Relaxed surfaces of WCa3O6 (R-3)

Miller indices refer to the conventional cell with roughly a = 9.3 Å, c = 11.0 Å. A slab's termination, or an adsorbate's site, needn't be the most stable one. Unless it was free, the lattice is the bulk crystal's, which may come from another functional.

A (11-20) slab (18 Ca, 36 O and 6 W atoms), relaxed in r2SCAN with the first 23 atoms held:
60
Lattice="6.5239 0 0 -0.3772 9.084 0 0 0 28.9902" pbc="T T F"
O 2.478 8.086 12.122
O 5.872 3.479 12.189
Ca 3.539 3.71 12.27
O 2.794 1.59 12.731
O 5.959 6.173 12.774
Ca 0.357 1.448 12.853
O 5.096 0.032 13.117
O 1.641 4.681 13.141
W 3.262 0 13.727
W -0.189 4.542 13.727
O 4.506 4.403 14.312
O 1.05 9.052 14.336
Ca 5.789 7.636 14.6
O 0.187 2.911 14.679
O 3.353 7.494 14.722
Ca 2.608 5.374 15.183
O 3.669 0.998 15.332
O 0.275 5.605 15.264
Ca 1.543 1.68 16.076
Ca 4.792 2.862 16.056
O 2.667 3.544 16.801
O 5.683 8.021 16.869
Ca 3.351 8.252 16.95
O 5.656 7.891 7.494
Ca 3.416 8.03 7.736
O 2.586 5.92 7.939
O 6.152 1.527 8.068
Ca 0.212 5.999 8.197
O 4.879 4.68 8.522
O 1.506 8.988 8.466
W -0.315 9.071 8.865
W 3.186 4.724 9.256
O 1.315 4.423 9.584
O 4.293 8.875 9.578
Ca 6.008 2.98 9.798
O 3.526 3.006 9.98
O -0.023 7.316 9.976
Ca 2.781 0.796 10.445
O 0.458 0.969 10.551
O 3.472 5.673 10.756
Ca 1.282 6.296 11.448
Ca 4.71 7.568 11.368
O 6.174 1.665 17.435
O 2.552 6.114 17.436
Ca 0.161 5.972 17.526
O 1.833 0.151 17.844
O 4.937 4.51 17.761
W 0.004 0.038 18.397
W 3.111 4.489 18.438
O 4.302 9.024 18.932
O 1.269 4.495 19.138
Ca 5.952 3.053 19.242
O 3.58 2.958 19.417
O -0.034 7.453 19.376
Ca 2.72 0.862 19.91
O 0.392 1.077 19.928
O 3.65 5.65 19.865
Ca 1.636 6.45 20.465
Ca 4.562 7.55 20.611
O 2.626 8.182 21.217

A (01-12) slab (18 Ca, 36 O and 6 W atoms), relaxed in r2SCAN:
60
Lattice="6.5239 0 0 0 9.3585 0 0 0 27.4643" pbc="T T F"
O 3.434 3.658 7.641
O 6.417 8.336 7.602
Ca 4.63 7.045 7.82
Ca 5.743 3.681 7.918
O 5.626 1.555 8.126
O 2.572 6.267 8.202
Ca 3.383 1.526 8.534
W 6.188 0.02 9.074
O 1.059 4.063 9.113
W 2.861 4.686 9.138
O 4.254 8.806 9.054
O 4.815 5.273 9.191
O 1.457 0.615 9.274
Ca 2.378 7.913 10.034
O 3.293 3.08 10.215
O 0.07 7.838 10.236
Ca 0.006 5.582 10.677
O 5.769 0.97 10.792
O 2.445 5.665 10.763
Ca 1.151 2.309 10.921
Ca 4.43 2.34 12.06
O 6.333 3.74 12.091
O 3.153 8.367 12.135
Ca 5.599 8.521 12.236
O 2.296 1.613 12.744
O 5.498 6.227 12.68
Ca 3.169 6.137 12.896
O 4.13 4.097 13.602
W 2.696 0 13.732
W 5.958 4.679 13.732
O 0.863 8.758 13.692
O 4.53 0.6 13.772
O 1.262 5.262 13.862
Ca 2.224 3.222 14.568
O 3.097 7.746 14.721
O 6.419 3.132 14.784
Ca 6.318 0.837 15.228
O 2.24 0.991 15.329
O 5.583 5.619 15.373
Ca 0.963 7.018 15.405
Ca 4.241 7.05 16.543
O 2.947 3.694 16.701
O 6.147 8.389 16.672
Ca 5.386 3.777 16.787
O 5.322 1.521 17.228
O 2.1 6.279 17.25
Ca 3.015 1.446 17.43
O 3.936 8.744 18.19
O 0.577 4.086 18.273
W 2.532 4.673 18.326
O 1.138 0.553 18.411
O 4.333 5.296 18.351
W 5.728 9.339 18.39
Ca 2.01 7.833 18.93
O 2.821 3.092 19.263
O 6.291 7.803 19.339
Ca 6.173 5.677 19.546
Ca 0.762 2.314 19.644
O 1.958 5.7 19.824
O 5.499 1.023 19.862

A (21-34) slab (36 Ca, 72 O and 12 W atoms), relaxed in r2SCAN:
120
Lattice="6.5239 0 0 0.3772 20.805 0 0 0 26.2068" pbc="T T F"
O 5.819 12.43 7.615
O 1.665 20.463 7.615
Ca 4.585 2.866 7.722
Ca 0.337 6.567 7.719
O 4.455 10.276 7.665
O 2.403 6.883 7.908
Ca 3.464 12.408 7.915
O 2.546 2.058 8.003
O 0.173 8.915 7.971
O 6.418 16.786 8.048
O 4.662 0.678 8.076
O 6.279 4.383 8.092
Ca 2.596 9.021 8.175
W 6.181 10.717 8.214
O 1.526 11.153 8.221
O 3.571 14.61 8.187
Ca 6.041 14.718 8.335
W 2.832 0.198 8.4
Ca 1.583 18.05 8.368
O 3.747 19.243 8.574
Ca 6.367 0.316 9.484
Ca 4.965 17.57 9.473
O 4.187 4.024 9.678
O 5.614 6.361 9.702
Ca 3.237 6.188 9.804
O 1.272 14.225 9.761
O 2.746 16.67 9.82
W 6.04 4.487 9.97
O 5.986 10.749 10.009
W 3.114 14.833 9.993
O 2.265 0.48 10.106
O 6.464 2.611 10.162
Ca 2.284 2.847 10.191
O 3.494 12.841 10.159
O 6.846 18.914 10.153
O 3.355 8.543 10.262
O 1.341 4.947 10.359
O 4.94 15.227 10.375
Ca 5.72 8.439 10.511
Ca 1.402 12.058 10.595
O 5.533 0.089 11.673
Ca 4.573 11.556 11.674
O 4.593 18.541 11.66
O 1.029 8.129 11.81
Ca 6.736 14.959 11.752
O 5.725 4.601 11.888
O 2.461 10.551 11.92
O 2.624 14.992 11.9
W 6.406 19.033 11.999
W 2.865 8.663 12.131
Ca 3.627 20.656 12.055
O 3.191 2.245 12.235
Ca 2.666 17.344 12.151
O 3.27 6.795 12.292
O 6.52 12.672 12.312
O 0.316 17.199 12.333
Ca 5.595 2.296 12.352
O 4.709 9.179 12.45
O 1.704 19.479 12.47
Ca 1.146 5.8 12.562
Ca 4.435 5.333 13.645
O 4.254 12.459 13.737
O 0.872 1.954 13.757
O 2.311 4.338 13.915
Ca 6.51 8.837 13.855
O 5.642 14.739 13.874
O 5.962 19.265 13.895
O 2.39 8.887 13.972
W 2.716 2.469 14.075
Ca 3.292 14.594 14.056
Ca 2.331 11.281 14.151
W 6.076 12.905 14.208
O 3.12 0.582 14.287
O 6.38 6.532 14.319
O 3.334 16.946 14.306
O 4.552 3.003 14.396
O 6.572 11.043 14.534
O 1.365 13.397 14.547
Ca 5.746 16.978 14.454
Ca 1.385 20.382 14.533
Ca 4.556 19.88 15.612
Ca 6.385 2.694 15.696
O 4.24 6.186 15.848
O 1.018 16.711 15.832
O 2.226 2.59 15.945
Ca 3.297 8.286 16.016
O 5.641 8.521 16.045
O 2.464 19.097 16.048
O 3.316 10.653 16.101
O 5.636 13.024 16.054
O 6.118 0.383 16.198
W 6.065 6.646 16.237
W 2.844 17.105 16.213
Ca 2.344 4.945 16.403
O 3.212 15.268 16.387
O 4.686 17.712 16.445
O 6.491 4.772 16.505
O 1.394 7.109 16.529
Ca 5.737 10.817 16.723
Ca 0.993 14.367 16.734
O 2.212 12.695 17.632
W 2.749 10.935 17.807
Ca 4.375 13.888 17.839
Ca 6.441 17.22 17.872
W 5.924 0.416 17.993
Ca 2.985 2.111 18.032
O 2.387 17.327 18.02
O 4.432 20.785 17.986
O 5.826 6.75 18.115
O 0.919 10.454 18.131
O 5.408 2.217 18.235
O 3.035 9.074 18.203
O 6.064 15.152 18.159
O 3.178 4.249 18.299
Ca 2.494 19.53 18.291
O 1.126 0.856 18.542
Ca 5.244 4.566 18.488
Ca 0.996 8.267 18.485
O 4.293 11.474 18.592
O 6.663 19.508 18.591

A (10-14) slab (24 Ca, 48 O and 8 W atoms), relaxed in r2SCAN:
80
Lattice="9.3585 0 0 0 11.408 0 0 0 25.7724" pbc="T T F"
O 5.313 4.721 7.52
Ca 4.015 2.942 7.624
O 3.513 0.68 7.798
O 3.054 6.408 8.091
O 8.776 4.86 8.203
O 5.689 7.338 8.412
O 5.713 1.742 8.496
Ca 7.146 3.55 8.66
W 4.669 5.864 8.845
Ca 7.823 6.633 8.95
Ca 1.359 4.991 9.1
W 4.646 0.336 9.155
O 3.55 4.17 9.411
Ca 2.468 8.177 9.39
O 3.777 10.09 9.596
O 6.262 10.95 9.79
O 6.175 5.237 9.979
O 0.616 6.939 9.989
O 0.58 1.098 10.184
Ca 8.49 10.75 10.283
Ca 5.573 8.747 10.36
O 4.042 6.936 10.465
O 7.85 8.479 10.503
O 4.05 1.2 10.636
O 7.755 2.726 10.728
O 0.968 9.424 10.787
O 0.98 3.768 11.053
Ca 2.279 11.194 11.263
Ca 3.221 3.233 11.438
W 0.014 7.894 11.525
W 0.035 2.213 11.591
Ca 6.197 1.289 11.768
Ca 6.991 4.545 11.967
O 8.349 0.607 12.208
O 8.395 6.384 12.188
O 1.639 1.656 12.535
O 1.541 7.33 12.551
O 5.293 8.806 12.641
O 5.236 3.133 12.712
Ca 3.835 6.94 12.7
O 8.745 3.249 13.131
Ca 0.844 5.115 13.072
O 8.801 8.923 13.06
O 3.139 4.725 13.222
O 3.04 10.399 13.237
O 5.689 0.04 13.564
O 5.642 5.671 13.584
Ca 7.047 7.51 13.805
Ca 7.841 10.766 14.004
W 4.665 4.161 14.247
W 4.644 9.842 14.181
Ca 1.458 8.822 14.335
Ca 2.4 0.861 14.509
O 3.699 8.287 14.719
O 3.711 2.631 14.986
O 6.283 9.329 15.044
O 0.63 10.855 15.136
O 6.188 3.576 15.269
O 0.638 5.119 15.308
Ca 8.465 3.308 15.413
Ca 5.548 1.305 15.489
O 4.099 10.957 15.588
O 4.063 5.116 15.784
O 7.863 6.818 15.793
O 7.776 1.105 15.982
O 0.902 1.965 16.176
Ca 2.212 3.878 16.382
O 1.129 7.885 16.362
W 0.033 0.311 16.617
Ca 3.321 7.064 16.673
Ca 6.215 5.422 16.823
W 0.011 6.191 16.928
Ca 6.892 8.505 17.113
O 8.325 10.313 17.276
O 8.349 4.717 17.361
O 5.262 7.195 17.57
O 1.625 5.647 17.682
O 1.166 11.375 17.974
Ca 0.665 9.113 18.149
O 8.725 7.334 18.253

A (12-32) slab (24 Ca, 48 O and 8 W atoms), relaxed in r2SCAN:
80
Lattice="9.0918 0 0 -0.2706 11.4048 0 0 0 26.7214" pbc="T T F"
O 4.089 2.714 7.527
Ca 3.587 0.601 8.001
O 2.797 9.737 8.296
O 8.374 2.278 8.586
Ca 7.047 3.921 8.6
O 5.019 4.978 8.804
O 2.326 4.378 9.023
O 4.992 10.825 8.98
W 3.98 3.495 9.165
Ca 7.088 0.742 9.396
Ca 1.36 6.248 9.507
O 5.553 8.25 9.504
W 4.044 9.299 9.531
O 2.895 1.814 9.719
O 5.614 2.514 9.696
Ca 0.814 2.924 9.957
O 8.469 4.997 10.036
O 3.026 7.677 9.985
O 8.276 10.577 10.294
Ca 7.58 8.443 10.603
Ca 4.772 6.265 10.713
O 4.023 4.074 11.153
O 3.671 9.966 11.211
O 0.294 7.097 11.311
Ca 2.528 0.422 11.414
O 0.474 1.369 11.648
O 6.813 6.565 11.703
O 6.908 0.72 11.774
W 8.381 5.443 11.915
Ca 5.566 2.596 11.957
Ca 2.087 8.311 12.046
W 8.284 11.199 12.069
O 0.912 4.509 12.224
O 0.863 10.259 12.386
O 7.401 3.93 12.451
O 7.233 9.608 12.533
O 3.701 6.763 12.79
Ca 5.206 10.733 12.929
O 3.949 1.065 12.963
Ca 3.039 4.488 13.141
Ca 0.154 2.62 13.581
O 8.336 6.043 13.759
Ca 6.808 7.779 13.792
O 8.583 0.345 13.931
O 4.781 8.905 14.189
O 4.884 3.178 14.27
O 2.059 8.254 14.336
O 2.281 2.599 14.498
W 3.73 7.314 14.653
Ca 0.835 10.202 14.675
W 3.904 1.665 14.806
Ca 6.719 4.512 14.765
O 5.376 6.388 14.948
O 5.471 0.543 15.018
O 2.719 5.739 15.073
Ca 0.664 6.686 15.307
O 2.899 0.011 15.41
O 8.343 8.547 15.511
O 8.262 3.034 15.568
Ca 7.513 0.843 16.009
Ca 4.434 10.07 16.119
O 3.738 7.935 16.428
O 3.816 2.111 16.685
O -0.103 10.836 16.737
Ca 2.379 4.184 16.765
O 6.67 4.594 17.025
O 0.298 5.294 17.002
Ca 1.832 0.86 17.214
W 7.97 9.214 17.19
O 6.461 10.263 17.218
Ca 5.196 6.366 17.325
W 8.305 3.612 17.557
O 0.867 2.73 17.698
O 7.022 7.688 17.742
O 7.265 2.13 17.917
Ca 5.238 3.187 18.121
O 3.91 4.83 18.135
O 0.125 8.775 18.425
Ca 8.698 6.507 18.721
O 8.196 4.394 19.194

A (31-42) slab (30 Ca, 60 O and 10 W atoms), relaxed in r2SCAN:
100
Lattice="6.5239 0 0 -0.7543 20.4367 0 0 0 24.896" pbc="T T F"
O 0.227 2.04 6.826
O 4.461 12.286 7.756
Ca 5.12 5.907 7.913
O -0.157 8.02 8.021
Ca 2.073 8.116 7.988
O 2.202 13.769 8.014
O 0.952 11.534 8.247
Ca -0.218 13.7 8.178
Ca 5.565 10.166 8.282
O 2.739 18.185 8.309
W 6.048 1.951 8.401
O 5.62 3.855 8.428
O 2.865 6.012 8.406
O 3.179 10.138 8.366
O 5.338 15.739 8.448
O 4.32 1.365 8.542
W 2.76 12.075 8.461
Ca 3.01 16.104 8.566
O 0.21 0.217 8.791
Ca 0.804 18.791 9.037
Ca 3.961 19.609 9.397
O 1.07 16.342 9.841
Ca 2.577 1.864 9.92
O 0.398 2.39 10.118
O 4.776 6.324 10.127
O 2.33 7.85 10.179
W 5.774 16.116 10.235
O 5.415 17.946 10.207
W 2.893 5.881 10.306
Ca 0.011 7.678 10.305
O 2.97 12.196 10.252
O -0.425 14.072 10.374
O 3.285 4.078 10.468
Ca 5.811 4.285 10.614
O 5.513 9.781 10.57
O 1.934 20.023 10.576
O 3.93 15.684 10.74
O 1.069 5.668 10.793
Ca 3.158 9.788 10.791
Ca 0.923 12.631 11.385
Ca 4.251 13.661 11.714
O 4.913 0.056 11.954
O 1.26 10.405 12.011
Ca 2.064 16.253 11.971
O -0.283 16.277 12.13
O 3.214 6.061 12.238
Ca 0.172 1.458 12.32
O 2.608 1.639 12.252
W 5.958 9.971 12.448
O 5.533 11.832 12.362
W 2.319 20.189 12.448
O -0.141 8.109 12.534
O 2.785 18.302 12.644
Ca 5.22 18.483 12.576
O 2.178 13.88 12.658
O 5.675 3.665 12.766
Ca 3.329 3.688 12.925
O 4.133 9.536 12.885
O 0.479 19.885 12.942
Ca 1.141 6.281 13.182
Ca 4.469 7.31 13.511
Ca 2.234 10.154 14.105
O 4.324 14.273 14.103
O 1.462 4.257 14.156
O -0.12 10.16 14.326
Ca -0.418 15.657 14.282
O 2.704 20.355 14.319
O 2.107 15.863 14.428
O 5.817 5.869 14.521
O 2.423 7.745 14.644
Ca 5.381 12.264 14.591
W 2.499 14.06 14.59
O -0.023 1.996 14.689
W 6.142 3.825 14.661
O 3.063 12.091 14.717
O 0.616 13.617 14.769
O 4.995 17.552 14.778
Ca 2.815 18.078 14.976
O 4.323 3.599 15.055
Ca 1.431 0.332 15.499
Ca 4.588 1.15 15.858
O 5.183 19.724 16.105
Ca 2.382 3.837 16.33
O 0.055 4.202 16.448
W 2.633 7.866 16.435
O 1.073 18.576 16.354
O 2.213 9.803 16.53
O 2.527 13.929 16.49
O -0.227 16.086 16.468
W -0.656 17.99 16.495
O 2.653 1.756 16.587
O 4.44 8.407 16.649
Ca -0.173 9.775 16.614
Ca 5.61 6.241 16.718
O 3.19 6.172 16.882
Ca 3.32 11.825 16.908
O 5.549 11.922 16.875
Ca 0.272 14.034 16.983
O 0.932 7.656 17.14
O 5.165 17.901 18.07

A (12-35) slab (36 Ca, 72 O and 12 W atoms), relaxed in r2SCAN with the first 47 atoms held:
120
Lattice="6.5239 0 0 0.1886 23.8331 0 0 0 26.8897" pbc="T T F"
O 6.334 1.373 11.388
O 5.771 8.08 11.386
W 6.147 16.643 11.387
O 1.452 17.191 11.635
O 2.478 23.002 11.605
Ca 1.166 9.423 11.697
Ca 2.419 15.055 11.926
Ca 6.504 12.631 12.083
O 6.61 14.931 12.138
O 1.05 20.644 12.131
O 2.417 12.723 12.246
O 3.164 5.916 12.312
W 2.885 21.236 12.279
O 5.495 3.709 12.42
O 4.719 21.829 12.426
Ca 5.601 6.009 12.474
Ca 3.162 3.585 12.631
O 4.129 1.449 12.922
Ca 4.415 9.217 12.861
O 3.291 19.471 12.953
W 5.958 1.997 13.17
O 6.334 10.56 13.171
O 5.771 17.267 13.17
O 1.264 2.545 13.418
O 2.29 8.356 13.388
Ca 1.166 18.61 13.48
Ca 2.23 0.409 13.71
O 6.422 0.285 13.921
O 0.862 5.998 13.914
Ca 6.504 21.818 13.867
O 2.417 21.91 14.029
W 2.696 6.59 14.062
O 3.164 15.103 14.095
O 4.531 7.183 14.21
O 5.495 12.896 14.203
Ca 5.601 15.196 14.257
Ca 3.162 12.772 14.414
Ca 4.415 18.404 14.644
O 3.103 4.824 14.736
O 4.129 10.636 14.706
O 5.582 2.621 14.953
W 5.958 11.184 14.954
O 6.334 19.747 14.955
O 1.264 11.732 15.202
O 2.29 17.543 15.172
Ca 0.977 3.964 15.264
Ca 2.23 9.596 15.493
Ca 4.609 5.298 7.767
O 6.361 6.749 7.846
O 2.538 4.629 8.191
O 1.197 2.256 8.479
O 4.623 3.318 8.736
O 3.393 11.348 8.778
O 5.546 9.187 8.874
Ca 5.716 11.303 9.038
W 2.76 2.945 9.078
Ca 3.307 9.078 9.193
O 4.191 6.941 9.34
W 6.084 7.468 9.474
Ca 4.617 14.684 9.57
O 3.276 1.289 9.694
O 6.389 15.901 9.71
O 1.382 8.052 9.785
O 2.547 13.789 9.83
O 6.138 22.638 9.8
Ca 1.119 0.073 9.86
Ca 2.273 5.955 10.115
Ca 6.321 3.355 10.179
O 6.477 5.727 10.317
O 1.037 11.449 10.31
W 2.85 12.078 10.436
O 4.787 12.63 10.6
O 3.344 20.54 10.597
Ca 5.802 20.697 10.641
O 2.189 3.673 10.651
O 5.619 18.331 10.742
Ca 3.373 18.304 10.98
Ca 4.686 23.737 10.998
O 3.282 10.277 11.198
O 4.231 16.081 11.202
Ca 6.349 7.253 15.513
O 6.384 9.456 15.742
O 2.181 7.212 15.829
O 0.774 15.146 15.771
W 2.727 15.746 15.878
Ca 5.388 0.539 15.972
O 2.913 0.569 15.971
O 5.521 22.096 16.035
O 4.521 16.345 16.076
Ca 3.197 21.922 16.119
Ca 4.127 3.689 16.339
O 3.017 14.006 16.504
O 4.127 19.791 16.534
O 6.042 5.155 16.637
O 5.693 11.813 16.757
Ca 0.978 13.17 16.819
W 5.93 20.314 16.802
O 1.347 20.891 16.979
O 2.033 3.046 17.065
Ca 2.217 18.735 17.121
Ca 6.385 16.504 17.296
O 0.56 0.641 17.541
O 6.493 18.631 17.451
O 3.041 9.464 17.581
O 2.156 16.46 17.568
W 2.495 1.136 17.744
Ca 5.108 9.828 17.65
O 4.292 1.814 17.877
Ca 2.899 7.348 17.931
O 5.339 7.474 18.11
W 5.857 5.696 18.342
O 2.967 23.287 18.384
O 4.012 5.242 18.502
O 5.694 21.034 18.476
Ca 0.875 22.391 18.472
O 1.062 6.234 18.775
Ca 6.17 1.998 19.056
Ca 2.101 4.121 19.065
O 1.916 1.9 19.425
O 6.253 4.176 19.386

A (3-2-15) slab (36 Ca, 72 O and 12 W atoms), relaxed in r2SCAN with the first 51 atoms held:
120
Lattice="6.5239 0 0 -0.1886 23.8331 0 0 0 27.6204" pbc="T T F"
W 2.696 11.784 11.605
O 0.862 11.179 11.69
Ca 2.23 15.106 11.808
Ca 0.977 18.985 11.919
O 3.164 1.317 12.017
Ca 5.601 1.463 12.133
O 2.29 3.982 12.103
O -0.102 15.071 12.05
O 5.582 17.623 12.133
O 4.129 6.589 12.472
W 5.958 7.19 12.497
O 1.264 7.791 12.522
O 3.103 10.398 12.891
Ca 6.315 12.917 12.861
O 6.145 20.591 12.861
O 5.306 23.143 12.944
O 2.228 13.064 12.976
Ca 4.227 19.229 13.075
Ca 2.973 23.107 13.186
O 4.531 3.201 13.304
W 2.696 2.597 13.389
O 0.862 1.992 13.473
Ca 2.23 5.919 13.591
Ca 0.977 9.798 13.702
O 6.422 5.884 13.834
O 2.976 15.963 13.801
O 5.582 8.436 13.917
Ca 5.412 16.109 13.917
O 2.101 18.628 13.886
O 3.94 21.235 14.255
W 5.77 21.836 14.28
O 1.075 22.437 14.305
Ca 6.315 3.73 14.644
O 6.145 11.404 14.644
O 3.103 1.211 14.674
O 5.306 13.956 14.727
O 2.228 3.877 14.76
Ca 4.227 10.042 14.859
Ca 2.973 13.92 14.969
O 4.342 17.848 15.087
W 2.508 17.243 15.172
O 0.673 16.638 15.257
Ca 2.042 20.566 15.375
Ca 0.977 0.611 15.486
O 2.976 6.776 15.584
O 6.233 20.53 15.617
Ca 5.412 6.922 15.7
O 2.101 9.441 15.67
O 5.394 23.082 15.7
O 3.94 12.048 16.039
W 5.77 12.649 16.064
O 6.355 0.78 7.512
O 5.596 3.482 7.709
Ca 3.335 3.428 8.023
O 3.291 19.69 8.537
Ca 4.759 23.267 8.501
O 2.593 22.427 8.633
W 6.101 2.11 8.731
Ca 5.603 19.763 8.748
O 4.213 1.475 8.935
O 1.423 2.515 8.909
O 3.092 4.987 9.411
O 6.239 15.063 9.364
O 5.48 17.722 9.422
Ca 4.432 13.832 9.787
Ca 3.223 17.772 9.804
O 0.931 20.404 9.831
W 2.76 21.01 9.789
Ca 2.264 0.618 9.934
O 4.692 21.444 9.895
O 6.483 0.345 10.164
Ca 1.148 4.464 10.221
O 3.234 10.507 10.293
O 2.395 13.163 10.37
O 5.845 3.014 10.461
Ca 5.558 10.544 10.538
W 6.018 16.357 10.613
O 4.087 15.801 10.686
O 1.289 16.982 10.703
Ca 4.381 4.647 11.133
O 6.32 6.001 11.137
Ca -0.069 22.164 11.118
O 3.081 19.572 11.186
O 2.276 22.249 11.232
O 5.42 8.579 11.287
Ca 3.158 8.461 11.418
O 4.623 12.37 11.51
O 1.167 13.208 16.057
Ca 6.228 18.394 16.115
Ca 4.353 1.056 16.399
O 2.845 15.892 16.443
O 6.232 2.223 16.45
O 1.931 18.531 16.492
Ca 3.037 4.717 16.725
O 5.404 4.753 16.693
W 2.537 8.056 16.999
O 4.336 8.656 16.956
Ca 2.042 11.3 17.017
Ca 0.815 15.153 16.998
O 0.581 7.481 17.083
O 6.32 11.299 17.327
O 2.315 0.405 17.397
O 5.565 13.919 17.387
O 2.856 21.504 17.39
Ca 5.167 21.628 17.389
O 4.006 2.792 17.932
W 5.807 3.412 18.021
O 1.219 3.964 17.974
Ca 6.196 9.317 18.021
O 2.804 6.636 18.21
O 1.987 9.331 18.301
W 2.29 22.855 18.533
O 0.551 22.14 18.639
Ca 0.746 5.996 18.716
Ca 2.103 2.19 18.979
O 6.371 1.916 19.131
O 4.118 22.942 19.068
O 5.629 4.579 19.391
Ca 6.056 23.755 19.932
O 2.021 0.043 20.061
